Relaxed structures: P63/mmc Mg(0001) on Pm-3m NbIr3(111)

3 cells of Mg(0001) on 1 of NbIr3(111), with [01-10] along [10-1]; the film is strained by +1.0% and +1.0% in the plane and −0.4% along its normal. The learned potential PET-MAD placed the film on the substrate, for up to three pairs of terminations. DFT then relaxed up to 6 Å on each side of the interface, with the rest of the substrate held and the rest of the film rigid, and the same atoms of each slab alone.

The interface (Ir18Mg15Nb6), relaxed in r2SCAN+rVV10:
39
Lattice="5.4981 0 0 -2.7491 4.7615 0 0 0 38.4" pbc="T T F"
Ir 0.002 1.622 7.324
Nb 2.752 1.585 7.306
Ir -1.345 3.947 7.326
Ir 1.343 3.946 7.324
Nb -0.004 3.176 9.449
Ir 1.377 0.796 9.498
Ir 4.12 0.794 9.496
Ir 2.748 3.171 9.497
Nb 0 0 11.751
Ir 2.749 0 11.751
Ir -1.375 2.381 11.751
Ir 1.375 2.381 11.751
Nb 2.749 1.59 13.938
Ir -0.002 1.586 13.992
Ir -1.368 3.965 13.991
Ir 1.372 3.964 13.998
Ir 1.371 0.792 16.217
Ir 4.111 0.782 16.233
Ir 2.765 3.175 16.212
Nb 0.012 3.138 16.354
Nb -0.025 0.045 18.35
Ir -0.049 4.71 18.435
Ir 1.445 2.372 18.454
Ir 4.119 2.344 18.556
Mg 3.228 0.782 20.798
Mg 0.341 2.32 20.773
Mg 3.255 3.704 20.915
Mg 1.378 0.669 23.385
Mg 1.364 3.829 23.394
Mg 4.142 2.232 23.455
Mg 3.21 0.626 25.971
Mg 0.461 2.213 25.971
Mg 3.21 3.8 25.971
Mg 1.378 0.622 28.555
Mg 4.127 2.209 28.555
Mg 1.378 3.797 28.555
Mg 3.211 0.625 31.158
Mg 0.462 2.213 31.158
Mg 3.211 3.8 31.158

The strained slab of P63/mmc Mg(0001) alone (Mg15), relaxed in r2SCAN+rVV10:
15
Lattice="5.4981 0 0 -2.7491 4.7615 0 0 0 24" pbc="T T F"
Mg 3.191 0.648 6.816
Mg 0.442 2.236 6.816
Mg 3.192 3.824 6.816
Mg 1.354 0.646 9.417
Mg 4.104 2.233 9.416
Mg 1.354 3.82 9.418
Mg 3.191 0.649 11.997
Mg 0.442 2.236 11.997
Mg 3.191 3.823 11.997
Mg 1.359 0.645 14.581
Mg 4.108 2.232 14.581
Mg 1.359 3.82 14.581
Mg 3.192 0.648 17.184
Mg 0.442 2.236 17.184
Mg 3.192 3.823 17.184
